Relaxed structures from a DFT study of an O vacancy near the interface of orthorhombic Hf0.5Zr0.5O2(100) on amorphous SiO2

They can include metastable forms and reference structures, such as a clean host or a free molecule. Learned potentials proposed many of the starting structures, and made any amorphous part.

A reaction's end (H2Hf25O173Si37Zr25), relaxed in r2SCAN:
262
Lattice="11.3069 0 0 0.0483 11.343 0 0 0 25.8547" pbc="T T T"
O 11.187 10.268 0.021
O 6.73 1.067 0.146
O 2.871 6.006 0.156
O 4.937 7.652 0.222
O 7.26 8.835 0.246
O 9.307 1.88 0.271
O 0.34 6.776 0.307
O 4.877 4.116 0.39
O 2.445 10.919 0.36
Zr 2.421 1.839 0.943
Zr 9.113 4.118 0.935
Hf 1.091 4.971 0.937
Hf 3.555 9.302 1.058
Zr 11.299 8.604 1.178
Hf 5.91 2.777 1.346
Zr 4.644 5.839 1.288
Zr 6.835 10.694 1.26
Hf 10.467 0.608 1.422
Hf 8.232 7.397 1.393
O 8.801 10.733 1.727
O 4.255 1.591 1.763
O 10.919 3.684 1.812
O 6.595 6.198 1.848
O 1.864 8.441 1.875
O 0.943 1.085 2.443
O 7.69 3.318 2.414
O 2.03 3.411 2.433
O 5.326 10.078 2.393
O 8.899 5.609 2.576
O 9.919 7.923 2.551
O 6.487 1.017 2.731
O 3.21 5.584 2.659
O 4.164 7.913 2.655
O 11.043 10.232 2.675
O 0.706 6.121 2.926
O 5.29 4.03 2.994
O 7.492 8.669 2.961
O 3.018 10.719 3.005
O 9.79 1.619 3.088
Zr 4.603 0.508 3.611
Zr 0.267 2.853 3.605
Zr 7.065 5.117 3.643
Zr 2.427 7.327 3.619
Zr 9.278 9.69 3.714
Hf 7.953 1.815 4.003
Hf 3.431 4.082 4.016
Hf 10.314 6.301 4.01
Hf 5.657 8.586 3.954
Hf 1.267 10.879 3.967
O 3.505 1.992 4.443
O 10.34 4.242 4.5
O 5.831 6.528 4.47
O 1.252 8.794 4.492
O 8.105 11.099 4.518
O 0.517 1.279 5.006
O 7.295 3.557 5.043
O 5.076 10.335 5.018
O 2.764 5.818 5.128
O 9.576 8.089 5.056
O 1.683 3.559 5.231
O 8.479 5.827 5.224
O 6.188 1.293 5.322
O 3.953 8.085 5.261
O 10.722 10.373 5.261
O 9.182 2.026 5.718
O 4.689 4.26 5.713
O 0.197 6.524 5.712
O 6.972 8.803 5.668
O 2.493 11.085 5.695
Zr 2.313 1.805 6.283
Zr 9.122 4.084 6.289
Zr 4.589 6.355 6.291
Zr 0.082 8.627 6.274
Zr 6.863 10.88 6.276
Hf 10.379 0.638 6.578
Hf 5.858 2.887 6.641
Hf 8.136 7.426 6.606
Hf 3.66 9.685 6.607
Hf 1.379 5.141 6.667
O 6.447 6.226 7.132
O 1.937 8.568 7.126
O 4.145 1.75 7.178
O 10.959 4.002 7.162
O 8.682 10.86 7.188
O 0.83 1.128 7.565
O 7.627 3.437 7.693
O 3.166 5.658 7.706
O 9.902 7.961 7.653
O 5.411 10.238 7.651
O 11.039 10.227 7.827
O 1.997 3.401 7.949
O 8.789 5.689 7.865
O 4.288 7.985 7.864
O 6.532 1.15 7.952
O 9.772 1.784 8.318
O 0.763 6.279 8.348
O 7.531 8.597 8.315
O 5.272 3.942 8.436
O 3.073 10.836 8.364
Zr 6.965 5.21 8.942
Zr 2.509 7.455 8.892
Zr 9.248 9.768 8.902
Zr 4.748 0.655 8.966
Zr 0.161 2.904 8.959
Hf 1.225 10.852 9.14
Hf 7.944 1.907 9.246
Hf 10.22 6.431 9.211
Hf 5.719 8.718 9.279
Hf 3.435 4.061 9.351
O 1.205 8.798 9.647
O 5.733 6.63 9.685
O 10.341 4.392 9.862
O 8.296 0.016 10.021
O 3.574 2.003 9.997
O 0.726 1.263 10.058
O 9.617 8.187 10.241
O 2.759 5.85 10.264
O 5.152 10.47 10.253
O 7.47 3.579 10.444
O 8.412 5.968 10.439
O 10.718 10.472 10.392
O 3.9 8.225 10.542
O 6.198 1.456 10.62
H 9.556 2.197 10.593
O 1.649 3.584 10.642
O 7.059 8.991 10.91
O 4.741 4.344 11.033
O 0.04 6.607 11.018
O 2.271 10.857 11.115
Zr 2.206 1.583 11.512
Zr 4.483 6.441 11.457
Zr 0.142 8.741 11.452
Zr 9.089 4.23 11.593
Zr 6.718 10.978 11.686
Hf 9.921 0.507 11.755
Hf 1.262 5.316 11.848
Hf 8.258 7.583 11.831
Hf 5.903 3.058 12.137
O 6.408 6.461 12.175
O 1.831 8.28 12.301
Hf 3.36 9.549 12.32
H 9.11 2.322 12.536
O 10.934 4.033 12.492
O 0.305 1.508 12.567
O 8.424 11.139 12.634
O 3.036 5.849 12.846
O 9.906 8.228 12.886
O 3.475 0.98 12.978
O 8.806 5.827 13.019
O 10.935 10.411 12.969
O 5.184 10.407 13.11
O 6.084 1.29 13.157
O 4.62 7.818 13.181
O 1.903 3.288 13.282
O 7.329 3.938 13.267
Si 0.288 2.88 13.401
O 7.311 8.393 13.498
O 4.512 3.426 13.571
Si 6.121 7.353 13.572
Si 4.797 0.519 13.807
O 0.815 5.887 13.775
Si 10.328 9.325 14.03
Si 7.783 5.243 14.173
O 2.716 9.901 14.189
Si 2.29 6.151 14.333
Si 3.153 3.522 14.4
O 6.502 6.171 14.653
O 0.312 8.768 14.813
O 11.06 2.696 14.862
O 9.198 9.623 15.147
O 2.895 4.907 15.186
O 2.542 7.473 15.202
Si 1.882 8.959 15.185
O 4.762 0.682 15.431
O 2.858 2.363 15.495
O 8.656 5.016 15.512
O 0.362 0.295 15.969
Si 11.07 1.773 16.186
Si 4.1 1.842 16.386
O 9.528 7.367 16.46
O 9.514 1.588 16.581
O 5.054 3.164 16.552
Si 9.216 8.955 16.64
Si 9.405 5.781 16.74
O 1.791 9.562 16.708
O 10.798 5.006 17.041
Si 0.551 10.505 17.149
O 0.552 2.632 17.307
O 7.5 3.077 17.325
O 7.79 9.149 17.437
O 10.455 9.696 17.403
Si 8.704 2.164 17.849
Si 6.043 3.585 17.763
O 3.673 1.402 17.892
Si 11.086 3.808 18.112
O 8.648 5.583 18.139
O 6.104 5.16 18.164
O 0.807 0.006 18.5
O 8.091 0.921 18.663
O 9.741 3.086 18.701
Si 7.079 8.916 18.905
Si 7.343 5.812 19.026
O 5.57 2.744 19.061
O 5.464 9.062 19.184
O 0.67 4.33 19.326
O 7.313 7.384 19.319
Si 4.259 1.847 19.357
O 1.279 6.904 19.681
O 7.794 9.956 19.917
Si 8.448 0.062 19.979
Si 0.317 10.955 19.974
O 4.719 0.531 20.147
O 0.561 9.378 20.062
O 10.07 11.247 20.115
O 3.298 2.659 20.398
O 7.479 5.058 20.441
Si 1.162 5.437 20.363
O 3.087 8.729 20.412
Si 1.551 8.237 20.567
Si 4.693 8.79 20.609
O 2.63 5.101 20.918
O 1.004 0.445 21.127
O 7.964 0.9 21.247
O 5.08 4.374 21.201
O 5.195 7.435 21.346
Si 3.57 3.913 21.428
Si 4.694 0.154 21.727
Si 6.58 4.615 21.706
O 0.18 5.523 21.653
O 5.072 9.927 21.705
O 1.071 7.942 22.092
O 7.205 3.254 22.283
O 3.266 0.412 22.376
Si 7.234 1.657 22.434
Si 1.696 0.655 22.555
O 5.747 1.044 22.568
O 6.498 5.766 22.847
Si 0.453 6.62 22.822
Si 5.464 7.016 22.892
O 3.38 3.679 23.026
O 1.4 2.136 23.14
O 4.085 6.676 23.649
O 10.399 6.774 23.674
O 6.171 8.216 23.743
O 1.222 10.922 23.661
O 8.102 1.387 23.778
O 1.612 6.203 23.853
Si 2.512 2.852 24.123
Si 2.821 6.943 24.66
O 3.312 1.732 24.953
O 2.651 8.473 25.155
Si 5.877 8.676 25.247
Si 1.138 11.099 25.249
Si 7.93 1.902 25.274
Si 10.189 6.444 25.262
O 1.872 3.585 25.478
O 10.685 4.795 25.509
O 7.438 3.406 25.626
O 5.207 10.104 25.622
O 0.592 1.226 25.77
O 8.64 5.899 25.808
O 9.684 7.989 25.851

A reaction's end (H2Hf25O173Si37Zr25), relaxed in HSE06:
262
Lattice="11.3069 0 0 0.0483 11.343 0 0 0 25.8547" pbc="T T T"
O 9.695 7.981 0.019
O 11.206 10.249 0.054
O 6.746 1.064 0.179
O 2.888 5.997 0.158
O 4.961 7.646 0.237
O 9.315 1.885 0.281
O 0.354 6.781 0.318
O 7.273 8.847 0.256
O 4.907 4.137 0.405
O 2.455 10.92 0.376
Zr 2.413 1.83 0.959
Zr 9.118 4.123 0.953
Hf 1.1 4.974 0.957
Hf 3.563 9.292 1.059
Zr 11.297 8.589 1.207
Zr 4.65 5.839 1.303
Zr 6.835 10.688 1.285
Hf 10.462 0.601 1.438
Hf 5.914 2.784 1.364
Hf 8.23 7.396 1.403
O 4.242 1.62 1.788
O 10.912 3.712 1.844
O 8.791 10.749 1.753
O 6.592 6.207 1.872
O 1.863 8.46 1.888
O 7.687 3.329 2.429
O 2.015 3.406 2.445
O 5.317 10.092 2.406
O 0.929 1.091 2.458
O 8.889 5.612 2.587
O 9.904 7.932 2.564
O 6.474 1.024 2.748
O 3.197 5.587 2.654
O 4.155 7.918 2.662
O 11.028 10.231 2.692
O 0.705 6.157 2.932
O 5.291 4.056 2.998
O 7.487 8.699 2.956
O 3.015 10.752 3.03
O 9.792 1.633 3.1
Zr 4.591 0.515 3.617
Zr 0.255 2.851 3.616
Zr 2.422 7.328 3.618
Zr 7.059 5.122 3.651
Zr 9.266 9.698 3.724
Hf 7.95 1.817 4.019
Hf 3.427 4.084 4.018
Hf 10.307 6.304 4.018
Hf 5.651 8.596 3.962
Hf 1.258 10.884 3.983
O 3.516 2 4.468
O 10.352 4.251 4.521
O 5.839 6.543 4.474
O 1.261 8.8 4.504
O 8.114 11.111 4.534
O 0.514 1.286 5.023
O 7.302 3.565 5.049
O 5.072 10.35 5.026
O 2.758 5.821 5.117
O 9.577 8.099 5.054
O 1.684 3.554 5.232
O 8.478 5.831 5.218
O 6.201 1.299 5.34
O 3.956 8.085 5.263
O 10.721 10.38 5.27
O 9.182 2.038 5.745
O 4.695 4.277 5.706
O 0.193 6.54 5.713
O 6.977 8.833 5.66
O 2.483 11.101 5.71
Zr 2.305 1.807 6.288
Zr 9.113 4.09 6.293
Zr 4.578 6.352 6.281
Zr 0.081 8.633 6.268
Zr 6.858 10.895 6.285
Hf 10.367 0.638 6.601
Hf 8.124 7.436 6.588
Hf 3.654 9.688 6.608
Hf 5.854 2.89 6.654
Hf 1.363 5.137 6.662
O 6.429 6.257 7.112
O 1.926 8.584 7.133
O 4.131 1.769 7.189
O 10.94 4.004 7.177
O 8.674 10.863 7.19
O 0.82 1.142 7.585
O 9.893 7.973 7.639
O 5.408 10.248 7.649
O 7.619 3.457 7.698
O 3.148 5.674 7.685
O 8.776 5.704 7.837
O 11.032 10.227 7.819
O 1.981 3.408 7.942
O 4.274 7.998 7.865
O 6.517 1.169 7.975
O 0.76 6.291 8.335
O 7.527 8.599 8.312
O 9.763 1.787 8.4
O 5.25 3.978 8.415
O 3.076 10.844 8.36
Zr 6.949 5.238 8.908
Zr 2.506 7.444 8.875
Zr 9.231 9.755 8.883
Zr 4.74 0.657 8.956
Zr 0.148 2.888 8.964
Hf 1.228 10.83 9.134
Hf 10.211 6.44 9.176
Hf 7.927 1.961 9.322
Hf 3.426 4.046 9.342
Hf 5.713 8.73 9.282
O 1.222 8.784 9.647
O 5.719 6.642 9.677
O 10.309 4.375 9.836
O 8.332 0.016 10.006
O 3.543 1.988 9.992
O 0.647 1.22 10.087
O 2.745 5.84 10.246
O 9.617 8.177 10.221
O 5.181 10.494 10.242
O 7.374 3.698 10.392
O 8.405 6.005 10.383
O 10.725 10.396 10.351
O 3.904 8.222 10.538
O 6.198 1.48 10.621
O 1.61 3.559 10.627
O 7.071 9.027 10.917
O 4.704 4.335 11.031
O 11.325 6.578 11.001
O 2.278 10.863 11.1
Zr 4.469 6.425 11.434
Zr 0.134 8.696 11.438
Zr 2.17 1.567 11.502
Zr 9.07 4.309 11.494
Hf 9.961 0.467 11.607
Zr 6.742 11.019 11.686
Hf 1.238 5.286 11.842
Hf 8.242 7.589 11.816
Hf 5.924 3.07 12.112
O 6.395 6.43 12.14
O 1.822 8.274 12.281
Hf 3.358 9.527 12.297
O 10.866 4.014 12.51
O 0.259 1.512 12.569
O 8.455 11.269 12.599
O 3.01 5.847 12.814
O 9.895 8.22 12.867
O 10.941 10.377 12.914
O 3.44 1.008 12.962
O 8.782 5.845 12.983
O 6.051 1.301 13.137
O 5.167 10.429 13.068
O 7.451 3.856 13.228
O 4.622 7.778 13.163
O 1.886 3.298 13.263
Si 0.275 2.883 13.398
O 7.292 8.347 13.499
O 4.523 3.441 13.553
Si 6.116 7.293 13.552
Si 4.76 0.53 13.777
O 0.807 5.877 13.758
Si 10.339 9.32 14
Si 7.816 5.202 14.138
O 2.726 9.889 14.166
Si 2.281 6.155 14.305
Si 3.159 3.538 14.369
O 6.498 6.083 14.601
O 0.318 8.773 14.79
O 11.048 2.684 14.857
O 9.213 9.605 15.123
O 2.902 4.922 15.153
O 2.532 7.471 15.179
Si 1.885 8.962 15.165
O 4.701 0.681 15.401
H 7.611 0.277 15.466
O 2.851 2.398 15.477
O 8.688 5.016 15.48
H 7.028 0.109 15.894
O 0.368 0.311 15.985
Si 11.075 1.786 16.196
Si 4.079 1.85 16.366
O 5.065 3.144 16.533
O 9.537 7.365 16.452
O 9.526 1.605 16.605
Si 9.227 8.951 16.621
Si 9.407 5.782 16.724
O 1.793 9.568 16.685
O 10.797 5.02 17.054
Si 0.557 10.506 17.144
O 0.553 2.654 17.308
O 7.498 3.07 17.344
O 7.806 9.14 17.428
O 10.462 9.695 17.381
Si 6.033 3.574 17.755
O 3.65 1.417 17.872
Si 8.71 2.174 17.87
Si 11.087 3.823 18.119
O 6.087 5.15 18.148
O 8.62 5.581 18.104
O 0.862 11.332 18.506
O 8.113 0.938 18.701
O 9.744 3.105 18.71
Si 7.09 8.911 18.894
O 5.543 2.744 19.048
Si 7.326 5.807 19.002
O 5.477 9.062 19.184
Si 4.232 1.852 19.341
O 0.667 4.337 19.337
O 7.306 7.376 19.299
O 1.296 6.894 19.691
O 7.805 9.951 19.903
Si 8.465 0.05 19.996
Si 0.33 10.936 19.98
O 4.677 0.531 20.13
O 0.58 9.363 20.055
O 10.084 11.221 20.123
O 3.285 2.661 20.393
O 7.456 5.055 20.418
Si 1.17 5.434 20.376
O 3.101 8.715 20.416
Si 1.566 8.227 20.571
Si 4.705 8.794 20.608
O 2.635 5.091 20.926
O 1.006 0.415 21.147
O 5.078 4.343 21.236
O 7.995 0.865 21.283
Si 3.563 3.897 21.439
O 5.211 7.451 21.36
Si 4.684 0.165 21.711
Si 6.586 4.609 21.7
O 0.193 5.527 21.668
O 5.074 9.943 21.692
O 1.072 7.944 22.091
O 7.237 3.251 22.259
O 3.267 0.413 22.387
Si 7.243 1.656 22.433
O 5.746 1.065 22.528
Si 1.694 0.634 22.575
O 6.514 5.767 22.832
Si 0.464 6.627 22.833
Si 5.483 7.017 22.898
O 3.347 3.657 23.031
O 1.384 2.109 23.166
O 4.11 6.673 23.66
O 10.415 6.77 23.693
O 1.234 10.903 23.686
O 8.077 1.393 23.797
O 6.186 8.213 23.758
O 1.631 6.224 23.856
Si 2.492 2.837 24.141
Si 2.846 6.939 24.669
O 3.299 1.732 24.979
O 2.688 8.466 25.168
Si 7.933 1.902 25.296
Si 10.203 6.443 25.282
Si 5.892 8.673 25.26
Si 1.145 11.087 25.272
O 1.862 3.571 25.5
O 10.69 4.8 25.539
O 5.222 10.097 25.644
O 7.448 3.403 25.654
O 0.592 1.208 25.791
O 8.653 5.896 25.83

A reaction's end (H2Hf25O173Si37Zr25), relaxed in HSE06:
262
Lattice="11.3069 0 0 0.0483 11.343 0 0 0 25.8547" pbc="T T T"
O 9.694 7.976 0.016
O 11.209 10.244 0.047
O 6.749 1.062 0.17
O 2.884 5.995 0.156
O 4.955 7.647 0.238
O 9.319 1.882 0.274
O 0.352 6.776 0.314
O 7.271 8.84 0.257
O 4.909 4.137 0.4
O 2.458 10.919 0.37
Zr 9.12 4.117 0.949
Zr 2.415 1.826 0.952
Hf 1.099 4.97 0.952
Hf 3.564 9.296 1.066
Zr 11.301 8.585 1.2
Zr 4.649 5.838 1.299
Zr 6.839 10.688 1.277
Hf 10.465 0.595 1.429
Hf 5.916 2.781 1.356
Hf 8.232 7.392 1.403
O 8.794 10.741 1.746
O 4.246 1.616 1.779
O 10.915 3.711 1.839
O 6.59 6.208 1.874
O 1.864 8.457 1.89
O 0.935 1.085 2.446
O 7.689 3.325 2.422
O 2.018 3.402 2.441
O 5.327 10.083 2.401
O 8.889 5.609 2.589
O 9.912 7.926 2.561
O 6.478 1.018 2.739
O 3.202 5.584 2.653
O 4.158 7.914 2.666
O 11.033 10.226 2.686
O 0.71 6.152 2.932
O 5.295 4.051 2.995
O 7.495 8.689 2.96
O 3.023 10.743 3.012
O 9.796 1.631 3.086
Zr 4.598 0.509 3.61
Zr 0.26 2.846 3.608
Zr 2.424 7.324 3.619
Zr 7.062 5.118 3.65
Zr 9.274 9.687 3.721
Hf 7.954 1.814 4.008
Hf 3.431 4.082 4.015
Hf 10.312 6.3 4.018
Hf 5.658 8.588 3.96
Hf 1.267 10.875 3.971
O 3.527 1.999 4.458
O 10.36 4.249 4.515
O 5.849 6.536 4.485
O 1.272 8.797 4.505
O 8.125 11.105 4.529
O 0.523 1.277 5.002
O 7.303 3.561 5.042
O 5.081 10.343 5.016
O 2.769 5.821 5.121
O 9.582 8.091 5.057
O 1.691 3.552 5.231
O 8.488 5.822 5.229
O 6.207 1.292 5.33
O 3.967 8.081 5.268
O 10.73 10.366 5.264
O 9.195 2.041 5.711
O 4.698 4.277 5.707
O 0.205 6.541 5.709
O 6.985 8.822 5.661
O 2.501 11.1 5.691
Zr 2.314 1.802 6.277
Zr 9.124 4.082 6.287
Zr 4.59 6.352 6.289
Zr 0.084 8.626 6.272
Zr 6.866 10.88 6.273
Hf 10.377 0.638 6.576
Hf 5.855 2.89 6.638
Hf 8.134 7.429 6.604
Hf 3.658 9.686 6.605
Hf 1.377 5.143 6.662
O 6.44 6.246 7.138
O 1.93 8.587 7.134
O 4.137 1.773 7.184
O 10.951 4.023 7.17
O 8.676 10.878 7.197
O 0.828 1.138 7.553
O 9.902 7.969 7.647
O 5.411 10.246 7.637
O 7.627 3.445 7.685
O 3.162 5.67 7.693
O 11.033 10.232 7.824
O 6.517 1.16 7.949
O 1.986 3.411 7.944
O 8.778 5.696 7.86
O 4.276 7.993 7.866
O 9.778 1.801 8.308
O 0.769 6.295 8.337
O 7.539 8.615 8.306
O 5.279 3.964 8.424
O 3.078 10.854 8.352
Zr 0.161 2.903 8.945
Zr 6.964 5.215 8.931
Zr 2.503 7.457 8.883
Zr 9.252 9.769 8.893
Zr 4.741 0.657 8.953
Hf 1.228 10.85 9.136
Hf 7.941 1.906 9.234
Hf 10.221 6.427 9.201
Hf 3.437 4.059 9.342
Hf 5.722 8.722 9.27
O 1.216 8.802 9.649
O 5.747 6.638 9.682
O 10.355 4.392 9.861
O 8.317 0.022 10.015
O 0.737 1.269 10.038
O 3.588 2.007 9.997
O 2.767 5.854 10.247
O 9.615 8.187 10.227
O 5.17 10.48 10.226
O 7.478 3.585 10.429
O 8.42 5.962 10.426
O 10.725 10.465 10.382
O 3.904 8.223 10.536
O 6.213 1.458 10.607
H 9.559 2.208 10.578
O 1.661 3.583 10.63
O 7.06 9.004 10.902
O 4.747 4.357 11.017
O 0.046 6.615 10.999
O 2.287 10.874 11.099
Zr 4.485 6.444 11.438
Zr 0.126 8.735 11.437
Zr 2.202 1.583 11.495
Zr 9.091 4.231 11.575
Hf 9.906 0.504 11.74
Zr 6.709 10.987 11.671
Hf 1.26 5.312 11.832
Hf 8.247 7.582 11.815
Hf 5.903 3.062 12.119
O 6.402 6.461 12.161
O 1.807 8.3 12.289
Hf 3.345 9.542 12.313
O 0.303 1.511 12.538
H 9.115 2.332 12.524
O 10.93 4.033 12.478
O 8.4 11.164 12.617
O 3.03 5.862 12.82
O 9.899 8.224 12.87
O 3.453 0.992 12.971
O 8.799 5.821 12.997
O 10.905 10.406 12.952
O 6.062 1.294 13.132
O 5.166 10.422 13.08
O 7.33 3.937 13.25
O 4.619 7.813 13.16
O 1.893 3.289 13.271
Si 0.279 2.874 13.382
O 4.502 3.428 13.543
O 7.304 8.386 13.482
Si 6.116 7.349 13.556
Si 4.778 0.529 13.786
O 0.819 5.883 13.752
Si 10.315 9.319 14.017
Si 7.779 5.244 14.153
O 2.713 9.895 14.184
Si 2.289 6.155 14.31
Si 3.151 3.526 14.378
O 6.496 6.167 14.631
O 11.05 2.676 14.839
O 0.302 8.777 14.798
O 9.188 9.608 15.137
O 2.901 4.915 15.156
O 2.525 7.473 15.187
Si 1.87 8.961 15.176
O 4.754 0.689 15.41
O 2.863 2.378 15.485
O 8.647 5.03 15.496
O 0.348 0.302 15.98
Si 11.056 1.78 16.179
Si 4.1 1.846 16.372
O 5.061 3.157 16.543
O 9.516 7.368 16.466
O 9.503 1.603 16.577
Si 9.206 8.954 16.634
Si 9.388 5.784 16.734
O 1.773 9.565 16.697
O 10.779 5.014 17.041
Si 0.537 10.506 17.148
O 0.537 2.649 17.29
O 7.49 3.065 17.344
O 7.783 9.152 17.435
O 10.442 9.696 17.391
Si 6.033 3.579 17.763
O 3.669 1.405 17.876
Si 8.704 2.164 17.856
Si 11.075 3.817 18.106
O 8.625 5.578 18.127
O 6.09 5.154 18.159
O 0.784 0 18.505
O 8.12 0.916 18.679
O 9.738 3.09 18.699
Si 7.073 8.915 18.901
Si 7.326 5.81 19.018
O 5.549 2.746 19.056
O 5.461 9.057 19.188
Si 4.242 1.846 19.345
O 0.654 4.333 19.324
O 7.303 7.381 19.305
O 1.28 6.889 19.685
O 7.785 9.955 19.912
Si 8.455 0.05 19.994
O 0.578 9.363 20.043
Si 0.316 10.935 19.981
O 4.692 0.53 20.138
O 10.07 11.207 20.148
O 3.287 2.655 20.39
O 7.453 5.061 20.434
Si 1.158 5.427 20.367
O 3.09 8.702 20.42
Si 1.552 8.222 20.565
Si 4.692 8.787 20.613
O 2.625 5.084 20.912
O 1.003 0.413 21.142
O 5.069 4.351 21.233
O 7.977 0.89 21.261
Si 3.556 3.896 21.432
O 5.206 7.445 21.362
Si 4.683 0.16 21.717
Si 6.575 4.611 21.709
O 0.187 5.518 21.664
O 5.058 9.934 21.699
O 1.052 7.941 22.084
O 7.216 3.252 22.273
O 3.264 0.418 22.383
Si 7.235 1.656 22.433
O 5.746 1.048 22.544
Si 1.691 0.634 22.569
O 6.502 5.765 22.844
Si 0.454 6.621 22.828
Si 5.475 7.018 22.902
O 3.339 3.658 23.024
O 1.378 2.107 23.162
O 4.101 6.679 23.662
O 10.407 6.762 23.689
O 1.234 10.898 23.679
O 8.085 1.39 23.788
O 6.182 8.213 23.759
O 1.625 6.227 23.852
Si 2.488 2.835 24.135
Si 2.837 6.942 24.67
O 3.299 1.731 24.97
O 2.678 8.467 25.174
Si 7.937 1.899 25.287
Si 10.2 6.438 25.279
Si 5.889 8.672 25.261
Si 1.148 11.082 25.265
O 1.86 3.568 25.495
O 10.688 4.796 25.534
O 7.451 3.4 25.646
O 5.222 10.097 25.643
O 0.593 1.204 25.782
O 8.652 5.891 25.831
